Relaxed structures: amorphous Zr50Bi25Ti25 oxide

A learned potential made each cell by melting and quenching, and DFT then relaxed it at 0 K.

A cell of the glass, with its volume free (Bi8O64Ti9Zr17), relaxed in r2SCAN+rVV10:
98
Lattice="10.8598 0 0 0 10.8598 0 0 0 10.8598" pbc="T T T"
Zr 3.852 1.346 0.039
O 4.869 10.347 0.026
O 2.123 4.844 0.058
O 10.376 4.915 0.214
Zr 3.117 9.088 0.22
O 6.724 2.566 0.329
O 1.003 8.726 0.262
O 5.766 7.606 0.496
Bi 8.573 1.14 0.599
O 4.057 3.281 0.608
Zr 0.916 6.565 0.552
O 2.308 0.159 0.72
O 7.597 9.902 0.727
O 2.947 7.124 0.858
O 10.259 10.521 1.099
Zr 9.531 8.672 1.397
Ti 6.681 6.308 1.611
O 4.963 5.376 1.654
O 1.299 2.9 1.769
Ti 2.615 4.1 1.792
O 4.825 1.202 1.948
Zr 5.895 10.351 1.927
Zr 5.684 3.265 2.007
O 7.961 7.543 2.057
O 10.667 7.203 2.175
O 4.118 9.117 2.249
O 7.342 4.609 2.412
O 7.415 0.883 2.564
O 1.716 5.508 2.657
O 3.763 3.54 3.107
Bi 3.987 7.233 3.413
O 6.072 6.853 3.502
O 9.149 9.357 3.537
O 9.751 1.231 3.702
O 10.271 4.18 3.674
O 6.574 9.643 3.73
Zr 0.411 2.468 3.751
Ti 8.322 0.112 3.991
O 6.084 2.886 4.034
Zr 0.2 6.123 3.969
Zr 7.751 7.877 4.13
Bi 2.894 10.449 4.086
O 2.278 1.714 4.343
Bi 7.959 4.304 4.413
O 9.004 6.315 4.365
O 0.965 8.111 4.429
O 4.695 0.513 4.9
Zr 4.223 2.667 4.855
O 4.303 8.784 4.994
O 4.415 4.598 5.53
Ti 5.714 9.881 5.622
O 7.611 0.007 5.727
O 0.294 2.667 5.779
O 0.847 5.636 5.837
O 6.887 8.312 5.922
Ti 0.323 8.906 5.899
O 2.142 10.078 6.107
O 7.057 5.692 6.228
O 10.41 10.626 6.262
O 9.716 7.98 6.483
O 3.445 2.317 6.797
Zr 5.054 5.611 7.041
O 3.488 7.029 7.02
Bi 1.169 1.16 7.066
Bi 9.663 3.66 7.197
Ti 7.694 7.182 7.248
O 7.713 2.129 7.265
O 1.169 8.16 7.442
O 5.103 9.857 7.378
Zr 8.719 0.281 7.569
Zr 1.7 5.958 7.572
Zr 3.224 9.023 7.671
O 10.1 1.743 8.016
O 3.296 4.836 8.21
O 8.231 8.949 8.234
O 5.6 4.001 8.253
O 0.602 4.17 8.335
O 9.031 6.285 8.341
O 6.248 7.022 8.31
Ti 3.837 3.016 8.36
Zr 10.243 8.119 8.672
Zr 6.878 2.591 9.055
O 10.43 10.103 9.091
O 4.956 1.707 9.174
O 2.373 10.146 9.192
O 8.658 3.773 9.305
O 0.848 6.665 9.322
O 7.716 0.639 9.387
O 3.942 8.133 9.448
O 2.488 2.395 9.522
Bi 6.364 9.106 9.595
Ti 8.889 5.481 10.066
Zr 0.754 3.424 10.217
Bi 4.405 6.073 10.447
O 0.089 1.569 10.491
Ti 0.663 10.683 10.546
O 9.54 7.46 10.58
O 7.305 5.578 10.83

A cell of the glass, with its volume free (Bi10O67Ti8Zr18), relaxed in r2SCAN+rVV10:
103
Lattice="11.0504 0 0 0 11.0504 0 0 0 11.0504" pbc="T T T"
Ti 7.208 5.377 0.037
Zr 4.24 2.864 0.318
O 0.781 5.961 0.338
O 8.892 6.176 0.342
O 6.697 10.426 0.321
O 10.214 3.25 0.446
O 1.514 8.775 0.389
Bi 5.338 8.037 0.554
O 0.987 0.381 0.652
O 3.234 4.609 0.699
Zr 10.594 9.792 0.657
O 3.764 1.093 1.317
O 8.228 1.218 1.346
O 7.785 4.108 1.41
O 6.203 6.169 1.526
Zr 2.689 10.375 1.458
Zr 0.615 2.253 1.628
Zr 9.785 4.921 1.835
O 9.106 9.444 1.984
Bi 1.572 7.134 2.067
O 3.887 8.768 2.071
O 5.183 3.058 2.186
Zr 7.353 10.737 2.349
O 10.558 6.827 2.506
O 2.306 2.665 2.725
O 1.116 9.339 2.707
O 0.265 3.972 2.75
O 6.556 8.872 2.848
Bi 6.497 4.526 3.015
O 10.812 1.088 3.055
O 5.619 0.221 3.208
Bi 8.571 7.674 3.161
Zr 4.127 1.695 3.417
O 3.145 10.854 3.512
O 8.841 5.013 3.606
Zr 4.822 9.395 3.903
O 8.286 10.955 4.193
Ti 1.582 3.647 4.266
O 2.159 5.329 4.26
Zr 9.725 1.288 4.703
O 8.298 2.698 4.685
Bi 1.401 9.979 4.828
O 5.498 2.489 4.939
O 2.863 2.291 5
O 5.311 7.717 5.026
O 9.031 8.631 5.042
O 10.925 3.058 5.126
O 3.246 9.067 5.448
O 0.658 8.113 5.632
Zr 9.208 4.43 5.673
O 5.809 10.25 5.672
O 8.324 6.262 5.859
Ti 6.905 2.18 6.031
O 10.776 5.751 6.034
Zr 7.772 9.967 5.986
Bi 1.794 6.269 6.331
Bi 6.189 6.256 6.338
O 8.273 0.827 6.544
O 10.773 0.87 6.475
O 1.721 3.96 6.512
Zr 9.899 7.547 6.636
O 7.447 3.751 6.801
Ti 0.43 2.6 7.019
Bi 3.649 2.822 6.988
Zr 4.702 9.035 7.009
O 6.822 8.292 7.143
O 9.946 3.504 7.466
O 9.273 9.495 7.486
O 5.918 1.778 7.641
O 1.985 1.689 7.69
O 4.317 7.05 7.718
O 3.977 10.784 7.674
O 5.374 4.654 8.022
Zr 9.609 0.321 8.319
O 0.561 7.268 8.28
O 8.958 6.885 8.359
O 7.326 10.809 8.77
Zr 6.675 3.286 8.894
O 10.994 1.847 9.011
O 0.776 10.416 9.023
O 2.917 4.949 9.064
O 5.318 9.168 9.125
Zr 5.18 0.188 9.233
O 8.481 1.961 9.214
Ti 4.537 5.933 9.204
Bi 7.572 8.628 9.213
Bi 2.132 8.739 9.333
O 0.134 4.608 9.42
O 3.829 1.875 9.526
Zr 1.889 1.013 9.633
Ti 9.88 3.316 9.599
O 8.258 4.41 9.656
Zr 10.333 6.524 9.745
O 6.347 6.629 9.885
O 6.165 1.796 10.38
O 3.271 10.503 10.407
O 9.46 10.892 10.376
O 5.641 4.262 10.494
O 3.727 7.082 10.528
O 10.181 8.339 10.512
Ti 1.898 4.669 10.552
Ti 7.773 0.777 10.734
O 1.82 2.751 10.889

A cell of the glass, with its volume free (Bi8O64Ti9Zr17), relaxed in r2SCAN+rVV10:
98
Lattice="10.7616 0 0 0 10.7616 0 0 0 10.7616" pbc="T T T"
Zr 2.869 5.449 0.234
Bi 4.594 1.502 0.317
Ti 7.817 3.372 0.345
O 4.289 3.795 0.259
Zr 8.5 10.743 0.252
O 8.863 8.511 0.416
Ti 5.527 7.512 0.535
Zr 0.209 8.3 0.554
O 0.61 2.224 0.709
O 1.999 9.359 0.663
Ti 1.465 0.513 0.794
O 6.54 0.386 0.944
O 1.832 6.977 1.328
O 4.565 6.268 1.522
O 8.619 1.934 1.617
O 2.992 0.727 1.778
O 6.932 4.026 1.85
O 8.524 6.389 1.817
O 6.463 8.246 1.929
O 2.671 4.584 2.201
Ti 8.275 8.142 2.289
Ti 10.275 2.114 2.435
O 5.052 2.312 2.41
Bi 3.215 8.538 2.399
O 8.423 10.218 2.367
O 0.475 0.434 2.513
O 10.464 8.554 2.531
Zr 4.815 4.375 2.605
Zr 6.808 1.029 2.858
O 10.442 3.74 3.029
Bi 1.07 5.692 3.166
Bi 8.065 4.765 3.603
O 5.2 0.225 3.835
Zr 9.909 10.106 3.836
Bi 3.306 1.224 3.937
O 6.046 5.638 3.909
O 2.42 7.262 3.913
O 7.32 2.684 4.009
O 2.428 9.911 3.983
O 8.563 8.168 4.187
O 9.817 1.428 4.267
O 4.101 3.927 4.479
O 7.642 0.131 4.678
O 1.491 4.677 5.09
O 4.906 8.673 5.14
Ti 8.186 1.829 5.471
Zr 5.903 6.932 5.565
Bi 2.707 8.526 5.676
O 8.93 3.706 5.756
O 10.144 9.663 5.834
Zr 5.827 10.476 5.792
Ti 3.233 4.554 5.926
O 7.911 6.112 5.89
O 3.993 6.388 5.873
O 3.874 0.482 6.067
Bi 0.363 3.092 6.103
Zr 9.04 7.912 6.153
O 6.55 1.647 6.388
O 2.581 2.88 6.606
O 0.004 7.105 6.619
O 7.139 8.795 6.634
O 8.924 1.328 7.144
Ti 8.505 4.849 7.227
O 2.198 5.744 7.381
O 4.429 4.604 7.514
O 5.852 6.804 7.611
O 1.968 10.2 7.627
Zr 3.058 1.317 7.775
O 7.283 3.774 7.943
O 10.365 4.337 7.853
O 3.994 8.406 7.932
O 5.631 10.611 7.925
Ti 3.842 6.424 8.021
Bi 10.574 10.549 8.092
Zr 7.201 1.371 8.343
O 0.835 1.808 8.256
O 8.911 6.425 8.338
Zr 0.58 6.377 8.45
Zr 6.107 8.698 8.51
O 4.569 2.236 8.675
O 0.609 8.544 9.094
Zr 5.451 4.117 9.179
O 7.737 10.221 9.194
Zr 2.646 9.138 9.339
O 2.448 6.999 9.468
Zr 0.011 3.101 9.697
O 4.565 5.944 9.732
O 8.928 1.784 9.812
O 2.614 0.507 9.87
O 1.476 4.475 9.865
O 6.858 7.546 10.033
O 6.549 2.459 10.089
O 7.024 4.957 10.3
Zr 8.538 6.334 10.429
O 10.563 6.522 10.435
O 4.607 8.813 10.404
O 9.374 4.274 10.674
O 10.57 10.454 10.744

A cell of the glass, with its volume free (Bi8O64Ti9Zr17), relaxed in r2SCAN+rVV10:
98
Lattice="10.9667 0 0 0 10.9667 0 0 0 10.9667" pbc="T T T"
O 4.888 3.66 0.01
O 5.788 0.959 0.3
O 10.513 3.368 0.254
Bi 1.456 2.073 0.479
O 1.346 5.867 0.722
O 8.763 0.461 0.795
O 4.129 6.54 0.775
O 10.534 9.53 0.923
O 9.484 6.239 1.067
O 6.992 6.858 1.088
O 3.451 0.401 1.238
Zr 6.845 10.365 1.342
O 2.422 8.79 1.822
Zr 10.93 4.969 1.916
Bi 4.919 2.132 1.997
Zr 2.58 6.865 1.995
O 0.897 0.63 2.281
Ti 7.965 5.898 2.311
O 1.092 3.408 2.5
Zr 9.962 10.504 2.459
O 6.769 1.268 2.617
O 8.172 9.557 2.714
O 9.112 4.363 2.802
O 6.481 4.851 2.755
O 5.651 9.485 2.806
Zr 2.528 10.429 2.973
O 0.561 6.382 3.316
O 9.635 1.484 3.483
O 3.445 5.874 3.56
O 8.31 7.116 3.66
O 3.822 0.985 3.756
Zr 0.611 2.081 3.941
Bi 7.938 2.756 3.908
Ti 6.857 8.652 3.851
O 10.717 9.269 4.008
Zr 5.179 5.415 4.297
O 5.172 3.254 4.515
O 5.769 7.321 4.641
Zr 10.189 7.31 4.578
O 2.636 9.076 4.566
O 1.436 0.407 4.685
O 2.303 3.021 4.959
Ti 3.986 2.142 5.227
O 7.148 9.729 5.266
O 10.884 2.772 5.711
O 9.904 5.668 5.725
Zr 0.769 9.86 5.848
Bi 2.31 6.239 5.92
Bi 4.279 9.483 5.982
O 8.388 3.283 6.143
O 0.7 7.787 6.119
O 9.965 0.069 6.153
O 4.991 0.829 6.161
O 4.425 5.345 6.183
O 9.374 8.398 6.36
Ti 8.446 10.011 6.54
Ti 1.562 3.025 6.721
O 7.142 5.635 6.699
O 7.722 0.877 6.918
Ti 8.821 4.958 6.942
O 2.523 10.366 6.932
Zr 9.567 1.938 7.216
O 3.355 2.633 7.162
O 1.402 4.741 7.309
O 3.51 7.556 7.299
O 5.91 8.465 7.422
Zr 5.564 6.471 7.491
Ti 6.061 1.199 7.59
O 0.763 1.704 7.783
Ti 10.463 7.872 8.005
O 0.251 9.725 8.106
O 9.713 3.768 8.239
O 5.869 2.761 8.377
O 9.286 6.367 8.389
O 8.299 9.722 8.379
O 1.071 7.017 8.593
Zr 1.798 0.148 8.685
O 5.504 10.894 8.786
O 4.562 5.402 9.029
Zr 4.01 3.348 9.123
O 9.147 1.26 9.19
Zr 6.518 9.154 9.222
Bi 0.344 4.9 9.393
O 6.505 7.052 9.456
Bi 2.919 7.562 9.489
O 3.294 1.336 9.648
O 2.071 3.658 9.709
O 2.983 9.704 9.681
O 10.014 8.199 9.778
Zr 9.741 10.254 10.191
O 0.552 0.479 10.282
Zr 8.476 6.924 10.424
O 7.661 4.9 10.518
Ti 4.292 10.917 10.6
Bi 8.505 2.59 10.735
O 7.901 9.123 10.819
Zr 5.677 5.538 10.89
O 5.371 9.431 10.958

A cell of the glass, with its volume free (Bi10O67Ti8Zr18), relaxed in r2SCAN+rVV10:
103
Lattice="11.0252 0 0 0 11.0252 0 0 0 11.0252" pbc="T T T"
O 4.531 10.454 0.028
O 1.96 5.164 0.094
O 0.485 2.238 0.398
Zr 9.009 9.269 0.484
O 8.079 7.147 0.58
O 8.923 0.335 0.666
O 5.204 3.291 0.694
Ti 6.793 4.161 0.739
O 2.831 7.803 0.933
O 9.972 5.067 1.107
O 5.544 7.864 1.125
Ti 5.788 9.898 1.29
O 1.231 10.953 1.45
O 6.09 0.692 1.517
O 3.308 2.014 1.458
Bi 0.614 6.47 1.505
O 7.935 2.811 1.559
O 4.056 5.624 1.693
O 10.389 8.584 1.925
Ti 3.932 3.815 2.144
O 7.053 5.236 2.142
Zr 1.372 1.915 2.2
O 7.552 9.418 2.198
Zr 7.933 0.972 2.403
Zr 7.238 7.256 2.495
Zr 3.873 7.59 2.733
O 2.144 3.813 2.761
O 4.751 9.554 2.838
Bi 9.177 4.375 3.027
Zr 0.429 9.829 3.047
O 10.771 2.769 3.219
O 9.675 11.02 3.261
O 8.782 6.755 3.622
O 4.766 3.75 3.669
O 0.096 5.707 3.69
O 5.65 6.93 3.761
O 2.327 8.838 3.761
O 1.04 0.721 3.908
O 6.677 0.474 4.162
O 3.211 6.195 4.23
O 8.523 2.171 4.27
Ti 10.389 1.419 4.506
Bi 4.648 10.923 4.563
Bi 1.702 4.725 4.702
O 10.952 8.561 4.673
Zr 5.179 5.318 5.04
Bi 7.977 9.848 5.138
Zr 10.087 6.779 5.233
Ti 1.74 8.551 5.541
O 5.453 9.214 5.575
O 6.631 4.096 5.674
O 9.553 0.149 5.752
O 9.91 4.788 5.82
Zr 7.217 2.176 5.874
O 8.326 7.538 6.031
O 5.151 1.759 6.129
O 1.093 6.75 6.123
O 0.057 2.038 6.201
O 1.374 10.134 6.178
O 3.769 4.462 6.373
O 7.13 0.111 6.702
O 5.497 6.531 6.797
O 3.206 7.958 6.812
Bi 3.459 2.449 7.147
Ti 5.036 8.316 7.096
Zr 10.307 3.604 7.293
Zr 10.731 0.043 7.403
O 8.455 2.718 7.441
O 9.989 9.03 7.44
O 1.276 4.561 7.644
Ti 2.331 6.147 7.635
Ti 8.532 7.66 7.811
O 6.797 8.596 8.106
O 4.747 10.153 8.084
O 9.987 6.526 8.167
Bi 5.73 4.79 8.449
Zr 6.865 10.664 8.637
O 8.871 0.07 8.739
O 1.044 10.138 8.693
O 3.62 5.436 8.825
O 11.02 1.554 8.854
O 7.575 6.276 8.866
O 1.792 7.235 8.949
O 4.383 2.789 9.026
Zr 0.008 8.317 9.094
O 10.34 4.101 9.393
O 4.649 7.776 9.455
Bi 3.297 9.554 9.514
O 8.874 8.345 9.633
O 6.49 1.28 9.772
Bi 1.412 3.57 9.825
O 2.725 0.861 9.985
Bi 8.739 1.907 9.994
Zr 9.285 5.723 10.134
Zr 6.59 7.621 10.161
O 7.806 4.165 10.273
Zr 0.814 0.372 10.468
O 5.672 5.627 10.545
O 10.807 6.965 10.64
O 6.945 9.611 10.657
O 10.812 9.655 10.658
Zr 4.583 1.505 10.803
Zr 3.651 6.334 10.787

A cell of the glass, with its volume free (Bi8O64Ti9Zr17), relaxed in r2SCAN+rVV10:
98
Lattice="10.9269 0 0 0 10.9269 0 0 0 10.9269" pbc="T T T"
Zr 7.884 3.323 0.12
Ti 6.481 10.729 0.055
O 4.075 3.122 0.292
Zr 1.77 7.151 0.307
O 9.325 4.734 0.471
O 6.615 7.507 0.526
O 3.732 7.901 0.479
O 10.073 0.552 0.592
O 2.862 5.447 1.136
O 9.406 8.655 1.134
Bi 3.189 10.064 1.096
O 5.117 0.413 1.369
O 1.178 8.799 1.443
Zr 0.622 1.661 1.562
O 0.983 3.662 1.568
O 7.271 10.158 1.621
O 6.602 3.11 1.785
O 0.624 6.264 1.935
Zr 4.483 2.306 2.041
O 2.627 1.218 2.212
O 9.425 2.639 2.179
Zr 9.242 10.472 2.155
Bi 5.344 7.217 2.444
Ti 10.586 7.844 2.406
Zr 10.058 4.7 2.505
Ti 2.231 4.95 2.806
O 4.377 9.252 2.759
O 9.222 6.606 2.884
O 0.134 0.367 3.143
O 3.422 3.595 3.232
Zr 6.033 10.384 3.272
Zr 7.725 2.603 3.431
O 8.106 0.507 3.601
O 6.82 8.317 3.596
O 9.789 9.172 3.62
O 5.653 1.568 3.674
O 8.517 4.432 3.868
O 0.663 4.711 3.969
O 0.986 8.04 3.996
O 2.887 6.103 4.075
O 6.097 5.799 4.248
Ti 0.702 9.834 4.382
Zr 7.944 6.625 4.573
O 2.249 10.653 4.765
Bi 2.103 1.834 4.924
Zr 1.11 6.393 5.272
O 6.012 10.547 5.338
O 7.325 2.406 5.441
Bi 4.547 4.818 5.46
O 10.023 6.55 5.538
Ti 5.728 1.397 5.759
Bi 8.601 10.196 5.785
O 3.97 1.919 5.879
O 10.813 9.894 6.036
O 8.156 8.109 6.07
O 10.195 3.569 6.588
O 7.758 5.75 6.626
O 2.065 5.058 6.66
O 1.739 7.691 6.764
O 4.638 6.349 6.919
O 1.322 2.126 6.986
O 5.697 3.976 7.229
Ti 9.216 6.851 7.237
Bi 8.293 2.919 7.342
O 8.854 0.772 7.515
O 6.055 1.213 7.539
Ti 0.744 3.935 7.517
O 2.329 10.405 7.609
Bi 4.508 10.132 7.838
O 10.753 5.815 7.895
Zr 0.738 9.138 7.954
Zr 2.921 6.621 8.131
Zr 6.369 5.686 8.232
O 9.659 8.387 8.319
O 4.018 8.231 8.619
Zr 1.919 1.208 8.711
O 2.838 3.21 8.776
O 6.723 7.661 8.924
Bi 5.031 2.641 9.009
O 0.217 10.892 8.996
O 8.573 6.044 9.067
O 3.819 0.723 9.245
O 0.358 3.787 9.341
O 1.654 8.148 9.404
Zr 9.282 0.536 9.507
O 4.688 6.01 9.506
O 9.121 2.52 9.632
O 6.797 4.257 9.724
Ti 10.248 5.414 9.691
O 1.934 5.672 9.709
O 8.057 9.908 10.047
Ti 5.19 7.71 10.08
O 5.31 9.729 10.065
Zr 8.463 7.897 10.277
O 7.006 1.419 10.43
O 10.507 6.952 10.544
O 1.539 1.771 10.689
Zr 2.259 3.855 10.66
